Relaxed structures: In0.3125Al0.3125Ga0.375As0.3125Sb0.6875/In0.875Al0.125As on InAs(110)

Each layer is strained to the substrate's lattice, and an alloy is one quasirandom cell.

Bulk In0.3125Al0.3125Ga0.375As0.3125Sb0.6875, strained in its (110) plane (5 Al, 5 As, 6 Ga, 5 In and 11 Sb atoms), relaxed in r2SCAN+rVV10:
32
Lattice="8.6069 0 0 0 12.172 0 0 0 8.6751" pbc="T T T"
In 8.573 0.112 1.02
Sb 6.554 4.446 1.115
In 4.233 5.988 1.111
Sb 6.465 10.475 1.105
In 4.323 0.088 1.236
As 2.049 4.527 1.211
Sb 2.13 10.592 1.199
Al 0.087 6.049 1.251
Sb 0 1.648 3.346
As 4.274 1.678 3.349
Ga 6.359 3.01 3.3
Ga 2.205 3.144 3.301
As 0.033 7.547 3.276
Sb 4.289 7.642 3.347
Ga 6.592 9.009 3.3
Ga 2.026 9.054 3.308
Ga 4.31 0.091 5.275
As 2.146 4.646 5.302
Al 0.099 6.067 5.277
Sb 2.12 10.78 5.306
Sb 6.472 4.578 5.385
Ga 4.23 5.986 5.376
Sb 6.476 10.674 5.383
Al 8.582 0.127 5.496
Sb 4.357 1.55 7.506
As 8.554 1.568 7.489
Al 6.573 3.011 7.54
Sb 4.349 7.51 7.48
In 2.147 9.147 7.536
Al 6.471 9.06 7.53
In 2.057 3.178 7.554
Sb 8.575 7.426 7.591

A superlattice of the two layers (14 Al, 42 As, 12 Ga, 38 In and 22 Sb atoms), relaxed in r2SCAN:
128
Lattice="8.6069 0 0 0 12.172 0 0 0 34.3065" pbc="T T T"
In 4.226 6.156 1.044
In 8.589 0.069 1.091
Sb 6.448 10.491 1.103
In 4.323 0.131 1.182
As 2.065 4.638 1.177
Sb 6.529 4.601 1.157
Al 0.082 6.187 1.158
Sb 2.162 10.573 1.177
Sb 0.01 1.729 3.333
As 4.27 1.755 3.288
Ga 6.36 3.091 3.296
Ga 2.209 3.255 3.276
As 0.04 7.606 3.254
Ga 2.032 9.113 3.332
Ga 6.591 9.063 3.312
Sb 4.286 7.705 3.36
Ga 4.311 0.172 5.231
As 2.145 4.71 5.303
Al 0.098 6.13 5.254
Sb 2.114 10.868 5.304
Sb 6.48 4.631 5.403
Ga 4.235 6.036 5.373
Sb 6.48 10.757 5.37
Al 8.579 0.221 5.495
Sb 4.361 1.615 7.475
As 8.553 1.634 7.503
In 2.061 3.236 7.543
Sb 4.352 7.583 7.469
Al 6.47 9.139 7.516
In 2.152 9.227 7.535
Al 6.574 3.075 7.559
Sb 8.574 7.509 7.553
In 8.572 0.174 9.705
Sb 6.552 4.518 9.803
In 4.231 6.063 9.782
Sb 6.462 10.54 9.776
In 4.323 0.158 9.885
As 2.046 4.604 9.856
Al 0.084 6.122 9.877
Sb 2.132 10.657 9.888
Ga 2.203 3.234 11.949
As 0.032 7.608 11.897
Sb 0.005 1.721 12.028
As 4.269 1.759 11.991
Ga 6.361 3.083 11.996
Sb 4.286 7.706 12.029
Ga 2.022 9.12 12.004
Ga 6.592 9.065 11.966
Ga 4.312 0.15 13.89
Al 0.087 6.143 13.895
As 2.145 4.725 13.956
Sb 6.464 10.74 14.038
Sb 2.121 10.84 14.014
Sb 6.47 4.639 14.099
Ga 4.235 6.077 14.08
Al 8.569 0.188 14.172
Sb 4.374 1.558 16.136
In 2.068 3.153 16.125
Sb 8.54 7.599 16.123
As 8.524 1.594 16.191
Sb 4.368 7.591 16.217
Al 6.551 3.072 16.271
In 2.161 9.242 16.294
Al 6.444 9.218 16.256
In 8.568 0.009 18.332
As 6.466 10.561 18.325
As 6.473 4.384 18.356
As 2.136 4.471 18.414
In 4.328 5.929 18.441
In 8.582 5.99 18.443
In 4.323 12.109 18.441
As 2.123 10.686 18.451
As 8.595 1.424 20.543
In 6.44 2.917 20.547
As 4.308 7.544 20.514
As 8.599 7.58 20.547
In 2.165 9.084 20.532
In 6.439 9.094 20.543
In 2.171 2.91 20.558
As 4.321 1.341 20.688
As 6.452 4.516 22.629
As 2.155 4.535 22.655
In 8.591 6.05 22.689
In 4.318 6.055 22.674
As 2.259 10.658 22.653
In 8.592 12.039 22.665
Al 4.32 12.06 22.704
As 6.351 10.576 22.761
As 4.303 1.369 24.695
In 6.436 2.94 24.731
As 0.003 1.458 24.752
In 2.174 2.953 24.759
As 4.408 7.635 24.778
As 8.505 7.656 24.79
In 2.168 9.068 24.753
Al 6.439 9.078 24.764
As 6.457 10.502 26.794
As 2.161 4.494 26.906
As 6.448 4.468 26.877
In 4.321 6.023 26.867
In 8.589 6.038 26.913
As 2.149 10.59 26.883
In 4.324 12.067 26.899
In 8.586 12.07 26.86
As 8.602 1.417 29.006
In 6.442 2.918 29.007
As 4.307 7.555 28.993
In 2.168 9.082 29.021
In 6.442 9.093 29.036
As 4.324 1.326 29.145
In 2.177 2.92 29.055
As 0 7.575 29.077
As 6.461 4.501 31.093
In 4.323 6.017 31.111
As 2.253 10.68 31.117
As 2.156 4.525 31.162
In 8.596 6.028 31.213
Al 4.318 12.075 31.201
In 8.599 12.067 31.155
As 6.366 10.585 31.251
As 4.281 1.428 33.181
As 0.015 1.505 33.223
In 6.439 2.953 33.201
As 4.396 7.625 33.179
In 2.163 9.044 33.169
Al 6.453 9.01 33.194
In 2.155 3.035 33.327
As 8.532 7.577 33.371
